Relaxed structures: P63mc MoN(10-10) on F-43m BeTe(100)

1 cell of MoN(10-10) on 2 of BeTe(100), with [1-210] along [001]; the film is strained by +0.1% and −1.5% in the plane and +1.4% along its normal. The learned potential PET-MAD placed the film on the substrate, for up to three pairs of terminations. DFT then relaxed up to 6 Å on each side of the interface, with the rest of the substrate held and the rest of the film rigid, and the same atoms of each slab alone.

The interface (14 Be, 24 Mo, 24 N and 14 Te atoms), relaxed in r2SCAN+rVV10:
76
Lattice="3.9915 3.9915 0 -3.9915 3.9915 0 0 0 48" pbc="T T F"
Te -1.991 3.789 7.394
Te 1.998 4.192 7.397
Be -1.915 5.987 7.64
Be 0.003 0.01 8.859
Be 0.004 3.984 8.862
Te 0.015 1.995 10.318
Te -0.015 5.99 10.309
Be -1.996 1.996 11.715
Be 1.996 1.996 11.715
Te -1.996 3.992 13.126
Te 1.996 3.992 13.126
Be 0 0 14.537
Be 0 3.991 14.537
Te 0 1.996 15.948
Te 0 5.987 15.948
Be -1.996 1.996 17.36
Be 1.996 1.996 17.36
Te -1.996 3.992 18.771
Te 1.996 3.992 18.771
Be 0 0.003 20.192
Be -0.001 3.996 20.162
Te -0.025 2.026 21.584
Te 0.024 5.964 21.587
Be 1.991 2.008 22.934
Be -1.992 1.995 23.063
Te 2.188 3.905 24.417
Te -2.166 4.083 24.401
Be 0.013 4.068 25.233
N -1.893 2.042 26.836
N -0.004 4.147 26.8
Mo -2.003 3.961 27.526
Mo 1.968 4.103 27.616
Mo 0.186 6.136 27.572
Mo 0.026 2.167 27.657
N -1.907 6.042 28.088
N 0.004 0.142 28.187
N -0.961 3.123 29.165
N 0.99 5.136 29.151
Mo -0.986 1.067 29.851
Mo 1.084 3.126 29.871
Mo -2.94 3.132 29.985
Mo -0.989 5.087 29.991
N 0.954 1.182 30.799
N 2.984 3.167 30.821
N -1.912 2.06 31.579
N 0.08 4.068 31.606
Mo -1.991 4.091 32.312
Mo 0.061 6.123 32.316
Mo 0.004 2.094 32.594
Mo 2.058 4.128 32.588
N -3.898 4.056 33.332
N -1.911 6.046 33.298
N -1.029 3.174 34.105
N 0.939 5.225 34.103
Mo -1.018 1.11 34.845
Mo 1.055 3.179 34.821
Mo -2.936 3.18 35.116
Mo -1.018 5.104 35.091
N 0.95 1.214 35.845
N 2.992 3.155 35.837
N -1.919 2.082 36.632
N 0.081 4.078 36.619
Mo -1.941 4.117 37.423
Mo 0.044 6.089 37.431
Mo 0.011 2.154 37.566
Mo 2.009 4.141 37.558
N 0.047 0.114 38.276
N 2.041 2.113 38.281
N -0.984 3.148 39.338
N 1.042 5.11 39.319
Mo -0.904 1.109 39.818
Mo 1.055 3.068 39.821
Mo -3.075 3.174 39.844
Mo -1.008 5.242 39.849
N 1.063 1.095 40.586
N 3.017 3.136 40.605

The strained slab of P63mc MoN(10-10) alone (24 Mo and 24 N atoms), relaxed in r2SCAN+rVV10:
48
Lattice="3.9915 3.9915 0 -3.9915 3.9915 0 0 0 26.88" pbc="T T F"
N 0.108 4.047 6.528
N -1.973 2.14 6.552
Mo -1.798 4.099 7.292
Mo 0.058 5.956 7.292
Mo -0.026 2.118 7.367
Mo 2.037 4.184 7.368
N -3.893 4.057 7.761
N 2.022 2.136 7.871
N -0.961 3.124 8.9
N 1.037 5.109 8.905
Mo -0.921 1.095 9.598
Mo 1.058 3.087 9.596
Mo -2.954 3.101 9.689
Mo -0.943 5.112 9.737
N 0.989 1.156 10.542
N 2.987 3.176 10.542
N -1.892 2.057 11.299
N 0.086 4.071 11.354
Mo -1.974 4.088 12.042
Mo 0.078 6.12 12.046
Mo 0.021 2.091 12.325
Mo 2.075 4.125 12.319
N -1.894 6.043 13.029
N -3.881 4.053 13.063
N -1.011 3.171 13.835
N 0.956 5.222 13.833
Mo -1.001 1.107 14.575
Mo 1.072 3.177 14.552
Mo -2.919 3.178 14.847
Mo -1 5.101 14.822
N 0.967 1.211 15.575
N 3.009 3.152 15.567
N 0.098 4.075 16.35
N -1.902 2.079 16.363
Mo -1.924 4.114 17.154
Mo 0.061 6.086 17.162
Mo 0.028 2.151 17.297
Mo 2.027 4.139 17.288
N 0.064 0.111 18.007
N 2.058 2.111 18.011
N 1.059 5.107 19.049
N -0.967 3.145 19.069
Mo -0.887 1.107 19.548
Mo 1.072 3.066 19.551
Mo -3.058 3.172 19.575
Mo -0.991 5.239 19.579
N 1.08 1.092 20.316
N 3.034 3.133 20.335

The interface (14 Be, 24 Mo, 24 N and 14 Te atoms), relaxed in r2SCAN+rVV10:
76
Lattice="3.9915 3.9915 0 -3.9915 3.9915 0 0 0 48" pbc="T T F"
Te -1.991 3.789 7.401
Te 1.998 4.192 7.403
Be -1.915 5.987 7.646
Be 0.003 0.01 8.866
Be 0.004 3.984 8.868
Te 0.015 1.995 10.324
Te -0.015 5.99 10.315
Be -1.996 1.996 11.721
Be 1.996 1.996 11.721
Te -1.996 3.992 13.133
Te 1.996 3.992 13.133
Be 0 0 14.544
Be 0 3.991 14.544
Te 0 1.996 15.955
Te 0 5.987 15.955
Be -1.996 1.996 17.366
Be 1.996 1.996 17.366
Te -1.996 3.992 18.777
Te 1.996 3.992 18.777
Be 0.001 0.003 20.199
Be 0 3.996 20.169
Te -0.024 2.027 21.591
Te 0.026 5.965 21.594
Be 1.994 2.01 22.939
Be -1.99 1.997 23.071
Te 2.191 3.906 24.421
Te -2.163 4.088 24.408
Be 0.017 4.074 25.239
N -1.889 2.05 26.829
N 0.001 4.155 26.806
Mo -1.996 3.967 27.537
Mo 1.974 4.11 27.617
Mo 0.197 6.148 27.576
Mo 0.028 2.173 27.658
N -1.899 6.049 28.079
N 0.009 0.15 28.201
N -0.956 3.117 29.168
N 1 5.142 29.151
Mo -0.982 1.067 29.861
Mo 1.093 3.127 29.865
Mo -2.932 3.133 30.014
Mo -0.986 5.086 29.967
N 0.961 1.193 30.799
N 2.992 3.162 30.826
N -1.93 2.098 31.608
N 0.119 4.052 31.584
Mo -1.914 4.157 32.307
Mo 0.008 6.076 32.331
Mo 0.01 2.084 32.577
Mo 2.079 4.157 32.602
N 2.072 2.073 33.322
N -3.86 4.04 33.321
N -1.037 3.196 34.094
N 0.951 5.185 34.127
Mo -0.966 1.167 34.834
Mo 0.994 3.107 34.83
Mo -2.961 3.164 35.107
Mo -1.004 5.102 35.113
N 2.975 3.164 35.83
N 0.967 1.185 35.863
N -1.9 2.061 36.631
N 0.062 4.079 36.63
Mo -1.972 4.075 37.434
Mo 0.075 6.118 37.422
Mo 0.033 2.166 37.573
Mo 1.983 4.111 37.562
N 0.025 0.123 38.278
N 2.058 2.091 38.287
N -0.985 3.138 39.349
N 1.036 5.104 39.317
Mo -0.912 1.094 39.828
Mo 1.061 3.064 39.829
Mo -3.078 3.165 39.841
Mo -1.014 5.23 39.859
N 1.065 1.086 40.59
N 3.017 3.124 40.611

The strained slab of P63mc MoN(10-10) alone (24 Mo and 24 N atoms), relaxed in r2SCAN+rVV10:
48
Lattice="3.9915 3.9915 0 -3.9915 3.9915 0 0 0 26.88" pbc="T T F"
N -1.885 2.063 6.525
N 0.024 4.145 6.553
Mo -1.94 3.965 7.296
Mo 0.205 6.111 7.29
Mo 0.051 2.203 7.369
Mo 1.965 4.116 7.366
N -1.89 6.059 7.789
N 0.022 0.154 7.865
N -0.96 3.13 8.905
N 1.042 5.121 8.902
Mo -0.926 1.106 9.594
Mo 1.069 3.092 9.601
Mo -2.949 3.104 9.736
Mo -0.938 5.125 9.694
N 0.997 1.173 10.535
N 2.987 3.178 10.55
N -1.927 2.097 11.341
N 0.127 4.045 11.318
Mo -1.906 4.153 12.034
Mo 0.016 6.072 12.058
Mo 0.018 2.08 12.304
Mo 2.086 4.153 12.329
N -3.852 4.036 13.048
N -1.911 6.06 13.048
N -1.029 3.192 13.821
N 0.958 5.18 13.854
Mo -0.958 1.163 14.561
Mo 1.002 3.103 14.557
Mo -2.953 3.16 14.834
Mo -0.996 5.097 14.839
N 0.975 1.18 15.59
N 2.983 3.16 15.556
N -1.892 2.056 16.358
N 0.07 4.075 16.357
Mo 0.083 6.114 17.149
Mo -1.964 4.071 17.161
Mo 0.041 2.162 17.3
Mo 1.991 4.106 17.289
N 0.033 0.119 18.005
N 2.065 2.087 18.013
N 1.044 5.099 19.044
N -0.977 3.133 19.075
Mo -0.905 1.09 19.555
Mo 1.068 3.059 19.555
Mo -3.07 3.161 19.568
Mo -1.006 5.226 19.586
N 1.073 1.082 20.317
N 3.025 3.12 20.337

The interface (14 Be, 24 Mo, 24 N and 14 Te atoms), relaxed in r2SCAN+rVV10:
76
Lattice="3.9915 3.9915 0 -3.9915 3.9915 0 0 0 50.4" pbc="T T F"
Te -1.99 3.984 7.391
Be -3.439 3.992 9.149
Be -0.546 3.994 9.155
Te 0 1.996 10.401
Te 0.002 5.991 10.403
Be 1.996 2.022 11.826
Be 1.996 5.963 11.826
Te -1.996 3.992 13.229
Te 1.996 3.992 13.229
Be 0 0 14.64
Be 0 3.991 14.64
Te 0 1.996 16.051
Te 0 5.987 16.051
Be -1.996 1.996 17.462
Be 1.996 1.996 17.462
Te -1.996 3.992 18.874
Te 1.996 3.992 18.874
Be 0 0 20.285
Be 0 3.991 20.285
Te 0.004 1.994 21.706
Te 0.004 5.986 21.682
Be -1.977 5.976 23.098
Be 1.987 5.99 23.098
Te -1.98 3.986 24.539
Te 2.007 3.985 24.508
Be 0 0.435 25.738
Be 0.032 3.537 25.745
Te -0.03 1.982 27.454
N -3.001 3.078 29.227
N -0.861 4.978 29.18
Mo -2.786 5.075 29.916
Mo -0.953 6.876 29.949
Mo -1.046 3.02 30.006
Mo 1.065 5.134 30.028
N -0.883 0.98 30.559
N 1.019 3.084 30.571
N -1.945 4.04 31.558
N 0.012 6.076 31.561
Mo -1.951 2.004 32.259
Mo 0.1 4.047 32.26
Mo 0.081 0.094 32.379
Mo -1.971 5.992 32.408
N -0.021 2.12 33.21
N 2.004 4.079 33.204
N -2.871 2.966 33.991
N -0.932 5.014 34.01
Mo -2.982 4.997 34.725
Mo -0.913 7.069 34.701
Mo -0.912 3.078 34.996
Mo 1.011 4.997 34.972
N -0.918 0.993 35.716
N 1.133 2.961 35.715
N -2.04 4.105 36.521
N -0.036 6.108 36.488
Mo -1.997 2.028 37.224
Mo 0.035 4.08 37.228
Mo -0.002 0.031 37.507
Mo 2.031 2.085 37.501
N -0.015 2.085 38.224
N 1.968 4.097 38.257
N -2.928 3 39.024
N -0.899 4.973 39.025
Mo -2.915 5.039 39.816
Mo -0.971 6.987 39.828
Mo -1.007 3.031 39.957
Mo 1.034 5.079 39.967
N -0.933 1.012 40.681
N 1.026 3.036 40.672
N -1.954 4.024 41.711
N 0.017 6.05 41.743
Mo -1.93 1.984 42.223
Mo 1.915 2.086 42.236
Mo 0.089 4.006 42.223
Mo -0.012 0.16 42.253
N 0.026 2.045 43.005
N 2.067 3.998 42.985
